Relaxed surfaces of SrTi2Bi2O (P4/mmm)

Miller indices refer to the conventional cell with roughly a = 4.1 Å, c = 8.3 Å. A slab's termination, or an adsorbate's site, needn't be the most stable one. Unless it was free, the lattice is the bulk crystal's, which may come from another functional.

A (101) slab (12 Bi, 6 O, 6 Sr and 12 Ti atoms), relaxed in r2SCAN with the first 12 atoms held:
36
Lattice="8.1189 0 0 0 9.256 0 0 0 25.6083" pbc="T T F"
O 0 1.853 11.401
Ti 2.021 1.853 11.401
O 4.06 1.853 11.401
Ti 6.081 1.853 11.401
Bi 2.02 8.274 12.297
Bi 6.079 8.274 12.297
Ti 0.049 0.928 13.252
Ti 4.109 0.928 13.252
Sr 4.037 5.556 13.252
Sr 8.097 5.556 13.252
Bi 2.02 2.839 14.207
Bi 6.079 2.839 14.207
O 0.057 3.574 7.681
O 4.116 3.574 7.681
Ti 2.128 3.486 7.789
Ti 6.188 3.486 7.789
Bi 2.044 0.779 8.495
Bi 6.103 0.779 8.495
Ti 0.057 2.688 9.517
Ti 4.116 2.688 9.517
Sr 0.007 7.648 9.693
Sr 4.066 7.648 9.693
Bi 2.046 4.749 10.351
Bi 6.105 4.749 10.351
O 0.033 9.233 15.081
Ti 2.059 9.248 15.094
O 4.092 9.233 15.081
Ti 6.119 9.248 15.094
Bi 2.088 6.4 16.276
Bi 6.148 6.4 16.276
Sr 0.03 3.433 16.884
Sr 4.089 3.433 16.884
Ti 0.095 8.445 16.854
Ti 4.155 8.445 16.854
Bi 2.09 0.894 18.006
Bi 6.149 0.894 18.006

A (113) slab (24 Bi, 12 O, 12 Sr and 24 Ti atoms, net moment 1 μB), relaxed in r2SCAN with the first 26 atoms held:
72
Lattice="11.5933 0 0 -2.7321 12.0053 0 0 0 27.391" pbc="T T F"
O 0 8.565 11.697
O 5.797 8.565 11.697
Bi -0.062 4.999 12.144
Bi 5.734 4.999 12.144
Sr -0.126 1.525 12.685
Sr 5.67 1.525 12.685
Ti -1.442 7.49 12.72
Ti 1.416 7.52 12.692
Ti 4.354 7.49 12.72
Ti 7.212 7.52 12.692
Bi 2.892 10.043 13.239
Bi 8.688 10.043 13.239
O 2.843 6.467 13.696
O 8.64 6.467 13.696
Bi 2.781 2.9 14.142
Bi 8.577 2.9 14.142
Ti 1.401 5.392 14.719
Ti 4.259 5.422 14.691
Ti 7.197 5.392 14.719
Ti 10.055 5.422 14.691
Sr -0.015 11.432 14.684
Sr 5.781 11.432 14.684
Bi -0.062 7.945 15.237
Bi 5.734 7.945 15.237
O -0.111 4.368 15.694
O 5.686 4.368 15.694
Bi 5.844 9.834 8.032
Bi 0.059 9.653 8.066
O 2.807 1.19 8.406
Bi 5.977 2.429 8.763
Bi -0.367 2.482 8.769
Sr -0.038 6.312 8.94
Sr 5.796 6.455 8.924
Ti 1.434 0.042 9.005
Ti 1.4 11.999 9.02
Ti 4.332 11.948 9.183
Ti 7.356 12.002 9.177
Sr 2.824 3.185 9.796
O 8.768 10.889 9.85
O 2.912 10.84 9.867
Bi 2.878 7.131 10.078
Bi 8.692 7.217 10.065
Sr 8.599 3.688 10.709
Ti 1.511 9.583 10.749
Ti 4.366 9.608 10.724
Ti 7.321 9.646 10.75
Ti -1.393 9.681 10.693
Bi 2.792 0.156 11.504
Bi 8.561 0.162 11.491
Bi 5.62 0.761 15.889
Bi 11.407 0.789 15.871
Ti 1.248 3.258 16.697
Ti 4.173 3.301 16.65
Ti 7.058 3.291 16.695
Ti 9.973 3.31 16.669
Sr 2.857 9.255 16.675
Bi 2.782 5.74 17.328
Bi 8.577 5.803 17.305
O 2.704 2.059 17.527
O 8.517 2.068 17.526
Sr 8.636 9.764 17.557
Ti 4.105 0.939 18.204
Ti 7.117 0.931 18.219
Ti 1.177 0.893 18.37
Ti 10.035 0.926 18.357
Sr -0.099 6.625 18.437
Sr 5.675 6.519 18.478
Bi 0.243 10.463 18.626
Bi 5.477 10.462 18.652
O 8.659 11.744 18.94
Bi -0.191 3.282 19.307
Bi 5.608 3.091 19.366

A (100) slab (16 Bi, 8 O, 8 Sr and 16 Ti atoms, net moment 0.6 μB), relaxed in r2SCAN with the first 18 atoms held:
48
Lattice="4.1378 0 0 0 16.5592 0 0 0 31.6393" pbc="T T F"
Sr 0 0 13.777
O 0 4.14 13.799
Ti 2.069 4.14 13.848
Sr 0 8.28 13.777
O 0 12.419 13.799
Ti 2.069 12.419 13.848
Bi 2.069 2.004 15.819
Ti 0 4.14 15.82
Bi 2.069 6.276 15.819
Bi 2.069 10.283 15.819
Ti 0 12.419 15.82
Bi 2.069 14.555 15.819
Sr 0 0 17.836
Sr 0 8.28 17.836
O 0 4.14 17.859
Ti 2.069 4.14 17.908
O 0 12.419 17.859
Ti 2.069 12.419 17.908
Bi 2.069 10.428 7.48
Bi 2.069 14.411 7.48
Ti 0 12.419 7.869
Sr 0 8.777 9.591
Sr 0 16.061 9.591
O 0 4.14 9.746
O 0 12.419 9.79
Ti 2.069 12.419 9.837
Ti 2.069 4.14 9.917
Bi 2.069 1.94 11.612
Bi 2.069 6.34 11.612
Ti 0 4.14 11.75
Bi 2.069 10.278 11.813
Ti 0 12.419 11.805
Bi 2.069 14.561 11.813
Bi 2.069 1.998 19.83
Ti 0 4.14 19.839
Bi 2.069 6.282 19.83
Ti 0 12.419 19.895
Bi 2.069 10.197 20.027
Bi 2.069 14.642 20.027
Ti 2.069 12.419 21.708
O 0 4.14 21.861
Ti 2.069 4.14 21.873
O 0 12.419 21.892
Sr 0 0.473 22.041
Sr 0 7.807 22.041
Ti 0 4.14 23.775
Bi 2.069 2.122 24.148
Bi 2.069 6.158 24.148

A (212) slab (16 Bi, 8 O, 8 Sr and 16 Ti atoms, net moment 1.5 μB), relaxed in r2SCAN with the first 17 atoms held:
48
Lattice="9.1126 0 0 1.8789 9.0633 0 0 0 28.8943" pbc="T T F"
Sr 7.214 6.068 12.743
Bi 9.973 8.271 12.721
O 1.738 1.532 12.752
Ti 6.338 1.523 12.772
Bi 4.477 3.86 12.775
Ti 3.539 1.159 13.59
O 5.355 0.783 14.436
Sr 1.718 5.318 14.427
Bi 4.477 7.522 14.405
Ti 0.843 0.774 14.456
Bi 8.094 3.111 14.459
Ti 7.156 0.409 15.274
Ti 4.459 0.024 16.14
O 8.972 0.033 16.12
Bi 2.598 2.361 16.142
Sr 5.335 4.569 16.11
Bi 8.094 6.772 16.089
O 9.326 3.749 8.184
Ti 1.783 3.031 8.932
Bi 6.162 5.406 9.16
Bi 0.719 0.544 9.28
Sr 8.965 7.513 9.423
O 3.613 2.884 9.453
Ti 8.117 3.536 9.52
Ti 5.355 2.839 10.306
O 7.222 2.438 11.04
Sr 3.761 6.988 11.034
Bi 6.482 9.038 10.968
Ti 2.767 2.118 11.163
Bi 1.045 4.691 11.168
Ti 9.051 1.952 11.781
Ti 3.524 8.729 17.035
Ti 9.915 8.343 17.718
Bi 2.778 5.974 17.795
O 5.392 8.367 17.83
Bi 6.29 1.621 17.883
Sr 9.006 3.878 17.895
Ti 7.254 8.026 18.558
O 9.018 7.42 19.335
Ti 4.767 7.645 19.537
Bi 6.068 5.116 19.6
Sr 3.365 2.804 19.7
Bi 0.774 0.596 19.791
Ti 1.657 6.993 20.036
Ti 7.959 6.695 20.819
Sr 7.341 2.24 21.14
Bi 6.532 9.061 21.376
Bi 9.942 4.804 21.55

A (214) slab (16 Bi, 8 O, 8 Sr and 16 Ti atoms, net moment 1.9 μB), relaxed in r2SCAN with the first 18 atoms held:
48
Lattice="9.1126 0 0 3.7578 11.0868 0 0 0 27.1416" pbc="T T F"
Sr 7.214 3.738 11.822
Ti 4.6 9.26 11.846
O 9.113 9.275 11.83
Bi 9.973 5.844 12.471
Ti 10.914 8.664 12.515
Bi 8.094 0.399 12.559
Sr 1.718 2.512 13.199
O 3.617 8.049 13.206
Ti 8.217 8.034 13.223
Bi 4.477 4.618 13.847
Ti 5.418 7.438 13.892
Bi 6.356 10.26 13.935
Sr 5.335 1.286 14.575
Ti 2.721 6.808 14.6
O 7.234 6.823 14.583
Bi 8.094 3.392 15.224
Ti 9.035 6.213 15.268
Bi 9.973 9.034 15.312
O 3.891 1.906 8.214
Bi 8.107 9.648 8.262
Ti 5.484 0.993 8.675
O 7.269 0.582 9.153
Ti 2.659 1.172 9.315
Sr 9.121 6.699 9.339
Bi 9.771 3.101 9.553
Bi 2.911 8.363 9.595
Ti 9.006 0.182 9.889
Sr 3.528 5.079 10.531
Ti 10.146 10.347 10.484
O 5.496 10.724 10.488
Bi 6.306 7.11 11.032
Ti 7.29 9.996 11.053
Bi 4.625 1.683 11.315
Ti 6.301 5.609 15.921
Sr 8.819 0.005 16.003
O 10.849 5.61 15.986
Bi 2.433 1.945 16.519
Ti 3.572 4.991 16.604
Bi 4.555 7.784 16.78
O 5.327 4.187 17.19
Sr 7.35 9.683 17.208
Ti 10.104 4.313 17.284
Ti 7.054 3.569 17.758
Ti 4.262 2.915 18.283
Bi 8.024 6.218 18.255
Bi 6.278 0.883 18.425
Sr 10.883 7.844 18.492
Bi 2.659 4.804 19.539

A (214) slab (16 Bi, 8 O, 8 Sr and 16 Ti atoms, net moment 2.1 μB), relaxed in r2SCAN with the first 21 atoms held:
48
Lattice="9.1126 0 0 3.7578 11.0868 0 0 0 26.5007" pbc="T T F"
Sr 7.214 3.738 11.181
Ti 4.6 9.26 11.206
O 9.113 9.275 11.189
Bi 9.973 5.844 11.83
Bi 8.094 0.399 11.918
Ti 10.914 8.664 11.874
Sr 1.718 2.512 12.558
O 3.617 8.049 12.565
Ti 8.217 8.034 12.582
Bi 4.477 4.618 13.206
Ti 5.418 7.438 13.251
Bi 6.356 10.26 13.294
Sr 5.335 1.286 13.934
O 7.234 6.823 13.942
Ti 2.721 6.808 13.959
Bi 8.094 3.392 14.583
Ti 9.035 6.213 14.627
Bi 9.973 9.034 14.671
Sr 8.952 0.06 15.311
Ti 6.338 5.582 15.335
O 10.851 5.597 15.319
Bi 8.025 9.937 7.632
Sr 9.083 6.946 8.642
O 7.37 0.46 8.677
Bi 10.024 2.961 8.776
Ti 2.774 0.79 8.905
Bi 2.88 8.426 8.968
Ti 9.071 0.346 9.321
Ti 9.996 10.54 9.649
Sr 3.497 5.14 9.926
O 5.517 10.663 9.993
Bi 6.3 7.052 10.405
Ti 7.298 9.808 10.568
Bi 4.579 1.728 10.672
Bi 2.524 1.991 15.926
Ti 3.571 4.96 15.998
Bi 4.532 7.768 16.107
O 5.396 4.194 16.594
Sr 7.327 9.667 16.555
Ti 9.896 4.445 16.663
Ti 7.237 3.588 17.266
Bi 7.977 6.438 17.589
Bi 6.315 0.699 17.738
Ti 4.551 2.842 17.697
Sr 10.885 8.003 17.825
O 8.976 3.172 17.996
Ti 1.573 2.681 18.433
Bi 2.904 4.986 18.981

A (112) slab (20 Bi, 10 O, 10 Sr and 20 Ti atoms, net moment 3.7 μB), relaxed in r2SCAN with the first 16 atoms held:
60
Lattice="11.5933 0 0 5.9075 10.1065 0 0 0 27.2829" pbc="T T F"
Sr 8.624 5.13 12.448
Sr 14.421 5.13 12.448
O 5.686 0.068 12.461
O 11.483 0.068 12.461
Bi 5.734 6.767 13.604
Bi 11.531 6.767 13.604
Ti 7.212 9.347 13.643
Ti 13.009 9.347 13.643
Bi 2.781 1.822 13.68
Bi 8.577 1.822 13.68
Ti 10.151 9.323 13.677
Ti 15.948 9.323 13.677
Sr 5.67 3.469 14.822
Sr 11.467 3.469 14.822
O 8.64 8.513 14.835
O 14.436 8.513 14.835
Sr 8.683 9.653 8.226
O 5.657 3.743 8.322
Bi 13.939 4.813 8.27
Bi 11.215 0.4 8.499
Bi 5.931 0.301 8.64
Bi 8.749 5.285 8.578
Ti 4.229 2.832 9.027
Sr 5.435 6.092 9.012
Ti 7.139 2.91 9.202
Ti 12.854 2.555 9.339
Ti 9.972 2.9 9.26
Sr 11.657 7.008 9.928
O 2.82 1.59 10.005
O 8.611 1.932 10.245
Bi 14.577 8.441 11.131
Ti 4.365 0.88 11.201
Bi 8.659 8.345 11.23
Ti 7.22 0.867 11.317
Ti 10.074 0.913 11.269
Ti 1.441 0.778 11.416
Bi 5.637 3.515 11.507
Bi 11.533 3.532 11.516
Bi 8.59 5.056 15.781
Bi 14.469 5.055 15.778
Ti 7.123 7.78 15.906
Ti 10.085 7.674 16.005
Ti 12.96 7.707 15.995
Bi 5.545 0.142 16.141
Bi 11.464 0.229 16.071
Ti 15.816 7.695 16.064
O 11.541 6.646 17.038
O 5.739 6.96 17.272
Sr 8.463 1.549 17.354
Ti 10.171 5.687 18.032
Ti 7.275 6.001 17.991
Ti 12.963 5.639 18.104
Sr 3.067 2.483 18.255
Ti 4.336 5.723 18.268
Bi 14.205 8.269 18.645
Bi 11.345 3.284 18.722
Bi 8.921 8.192 18.772
Bi 6.177 3.716 19.003
O 2.869 4.838 18.952
Sr 5.756 9.002 19.092

A (113) slab (24 Bi, 12 O, 12 Sr and 24 Ti atoms, net moment 0.9 μB), relaxed in r2SCAN with the first 28 atoms held:
72
Lattice="11.5933 0 0 -2.7321 12.0053 0 0 0 26.9442" pbc="T T F"
O 2.954 10.664 11.25
O 8.751 10.664 11.25
Bi 2.892 7.097 11.697
Bi 8.688 7.097 11.697
Sr 2.828 3.623 12.238
Sr 8.624 3.623 12.238
Ti -1.427 9.619 12.245
Ti 4.369 9.619 12.245
Ti 1.512 9.589 12.274
Ti 7.308 9.589 12.274
Bi 2.781 0.137 12.792
Bi 8.577 0.137 12.792
O 0 8.565 13.249
O 5.797 8.565 13.249
Bi -0.062 4.999 13.696
Bi 5.734 4.999 13.696
Sr -0.126 1.525 14.237
Sr 5.67 1.525 14.237
Ti 1.416 7.52 14.244
Ti 7.212 7.52 14.244
Ti -1.442 7.49 14.272
Ti 4.354 7.49 14.272
Bi 2.892 10.043 14.791
Bi 8.688 10.043 14.791
O 2.843 6.467 15.247
O 8.64 6.467 15.247
Bi 2.781 2.9 15.694
Bi 8.577 2.9 15.694
Bi 2.972 11.901 7.567
Bi 8.772 11.901 7.567
Bi 2.833 4.516 8.364
Bi 8.629 4.512 8.361
Sr 2.93 8.547 8.452
Sr 8.728 8.547 8.453
Ti 1.379 2.059 8.709
Ti 4.224 2.086 8.693
Ti 7.174 2.058 8.708
Ti 10.021 2.085 8.693
O 2.83 0.947 9.464
O 8.626 0.946 9.462
Bi 0.041 9.278 9.626
Bi 5.837 9.279 9.626
Sr -0.032 5.75 10.169
Sr 5.767 5.749 10.17
Ti -1.332 11.706 10.309
Ti 1.545 11.734 10.265
Ti 4.464 11.707 10.307
Ti 7.341 11.733 10.264
Bi -0.09 2.301 11.037
Bi 5.708 2.3 11.037
Ti 1.359 5.422 16.31
Ti 4.238 5.441 16.308
Ti 7.152 5.408 16.317
Ti 10.004 5.422 16.342
Sr 0.01 11.454 16.263
Sr 5.816 11.458 16.272
Bi -0.053 7.929 16.842
Bi 5.74 7.929 16.842
O 5.677 4.246 17.204
O -0.121 4.257 17.196
Bi -0.096 0.593 17.92
Bi 5.673 0.599 17.925
Sr 2.852 8.893 18.021
Sr 8.652 8.872 18.026
Ti 10.057 3.032 18.071
Ti 4.235 3.076 18.069
Ti 7.15 3.098 18.076
Ti 1.356 3.158 18.082
Bi 8.562 5.627 18.88
Bi 2.787 5.652 18.863
O 2.797 2.477 18.994
O 8.595 2.452 18.985

A (212) slab (16 Bi, 8 O, 8 Sr and 16 Ti atoms, net moment 2.5 μB), relaxed in r2SCAN with the first 18 atoms held:
48
Lattice="9.1126 0 0 1.8789 9.0633 0 0 0 28.057" pbc="T T F"
Ti 7.156 0.409 11.937
Ti 4.459 0.024 12.803
O 8.972 0.033 12.783
Bi 2.598 2.361 12.806
Sr 5.335 4.569 12.774
Bi 8.094 6.772 12.752
Ti 3.539 8.723 13.621
Bi 2.598 6.022 14.436
Bi 6.215 1.611 14.49
Sr 8.952 3.819 14.458
O 5.355 8.346 14.467
Ti 9.955 8.337 14.487
Ti 7.156 7.973 15.305
Sr 3.456 3.069 16.141
Bi 6.215 5.272 16.12
Bi 0.719 0.861 16.173
Ti 4.459 7.587 16.171
O 8.972 7.596 16.151
Bi 0.964 4.408 7.345
Bi 4.209 0.052 7.564
Sr 3.439 6.895 7.792
O 7.343 2.094 8.053
Ti 2.789 2.42 8.138
Ti 9.021 2.239 8.739
Sr 7.372 6.27 9.152
Ti 6.17 1.442 9.264
Bi 10.025 8.309 9.342
Bi 4.62 3.962 9.451
O 1.729 1.691 9.556
Ti 3.516 1.104 10.375
Sr 1.709 5.252 11.007
O 5.35 0.76 11.086
Bi 4.458 7.526 11.063
Ti 0.779 0.808 11.151
Bi 8.006 3.154 11.181
Ti 1.677 7.231 16.976
Ti 7.939 6.973 17.732
O 3.496 6.718 17.784
Bi 4.257 0.1 17.938
Bi 9.651 4.413 17.879
Sr 6.928 2.097 17.985
Ti 5.279 6.238 18.63
Ti 2.568 5.858 19.271
O 7.027 6.302 19.437
Sr 1.771 1.516 19.47
Bi 4.361 3.809 19.841
Bi 10.138 8.365 19.804
Ti 8.774 6 19.991

A (302) slab (16 Bi, 8 O, 8 Sr and 16 Ti atoms, net moment 0.2 μB), relaxed in r2SCAN with the first 23 atoms held:
48
Lattice="4.1378 0 0 0 26.1321 0 0 0 26.9868" pbc="T T F"
Sr 0 11.647 11.537
Bi 2.069 18.246 11.529
Bi 2.069 5.055 11.57
O 0 24.72 11.559
Ti 2.069 24.735 11.605
Ti 0 16.217 12.194
Bi 2.069 1.245 12.815
O 0 7.719 12.845
Sr 0 20.778 12.824
Ti 2.069 7.734 12.892
Bi 2.069 14.186 12.856
Ti 0 25.348 13.48
Sr 0 3.777 14.11
Bi 2.069 10.377 14.101
O 0 16.85 14.131
Bi 2.069 23.317 14.142
Ti 2.069 16.865 14.178
Ti 0 8.347 14.766
Bi 2.069 6.316 15.428
Sr 0 12.908 15.396
Bi 2.069 19.508 15.387
O 0 25.981 15.417
Ti 2.069 25.996 15.464
O 0 23.532 7.747
Ti 2.069 23.579 7.917
Bi 2.069 0.054 8.84
O 0 6.567 9.051
Ti 2.069 6.655 9.228
Ti 0 24.149 9.633
Bi 2.069 9.265 10.199
Bi 2.069 22.055 10.226
O 0 15.573 10.309
Sr 0 2.212 10.36
Ti 2.069 15.698 10.468
Ti 0 7.222 10.92
Ti 0 17.514 15.915
O 0 8.982 16.692
Ti 2.069 8.952 16.717
Sr 0 22.412 16.656
Bi 2.069 15.694 16.94
Bi 2.069 2.484 16.978
Ti 0 0.379 17.256
Sr 0 5.28 17.971
Bi 2.069 24.672 18.17
Bi 2.069 11.533 18.278
Ti 0 9.445 18.537
Sr 0 14.02 18.911
Bi 2.069 7.622 19.424

A (201) slab (24 Bi, 12 O, 12 Sr and 24 Ti atoms), relaxed in r2SCAN with the first 26 atoms held:
72
Lattice="8.1189 0 0 0 17.0684 0 0 0 27.4432" pbc="T T F"
Sr 4.037 16.065 11.714
Sr 8.097 16.065 11.714
Bi 2.02 9.475 12.2
Bi 6.079 9.475 12.2
O 0 3.013 12.718
Ti 2.021 3.013 12.718
O 4.06 3.013 12.718
Ti 6.081 3.013 12.718
Ti 0.049 11.547 12.718
Ti 4.109 11.547 12.718
Bi 2.02 13.62 13.236
Bi 6.079 13.62 13.236
Sr 4.037 7.03 13.722
Sr 8.097 7.03 13.722
Bi 2.02 0.439 14.207
Bi 6.079 0.439 14.207
Ti 0.049 2.512 14.725
Ti 4.109 2.512 14.725
O 0 11.046 14.725
Ti 2.021 11.046 14.725
O 4.06 11.046 14.725
Ti 6.081 11.046 14.725
Bi 2.02 4.584 15.243
Bi 6.079 4.584 15.243
Sr 4.037 15.062 15.729
Sr 8.097 15.062 15.729
Bi 2.082 10.549 8.003
Bi 6.135 10.552 8.003
Sr 4.104 16.817 8.046
O 0.058 3.998 8.727
O 4.116 3.971 8.713
Ti 0.09 12.434 8.836
Ti 4.145 12.444 8.84
Ti 2.128 3.949 8.862
Ti 6.19 3.949 8.863
Bi 2.047 14.5 9.038
Bi 6.178 14.5 9.038
Sr 0.018 8.438 9.712
Sr 4.079 8.432 9.713
Bi 2.025 1.422 10.121
Bi 6.131 1.427 10.134
Ti 0.061 3.505 10.711
Ti 4.113 3.514 10.722
O 0.029 12.01 10.723
Ti 2.056 12.013 10.722
O 4.088 12.012 10.722
Ti 6.113 12.014 10.719
Bi 2.047 5.677 11.105
Bi 6.108 5.675 11.106
Bi 2.049 8.384 16.337
Bi 6.106 8.382 16.339
O 0.028 2.046 16.721
Ti 2.054 2.044 16.724
O 4.088 2.049 16.72
Ti 6.116 2.046 16.721
Ti 0.053 10.545 16.721
Ti 4.121 10.554 16.732
Bi 2.071 12.632 17.309
Bi 6.085 12.637 17.322
Sr 0.019 5.627 17.73
Sr 4.078 5.621 17.731
Bi 2.118 16.627 18.405
Bi 6.106 16.627 18.405
Ti 0.085 1.614 18.603
Ti 4.149 1.625 18.607
Ti 2.131 10.11 18.58
Ti 6.188 10.11 18.582
O 0.056 10.088 18.731
O 4.117 10.061 18.716
Bi 2.076 3.507 19.44
Bi 6.141 3.509 19.44
Sr 0.045 14.31 19.397
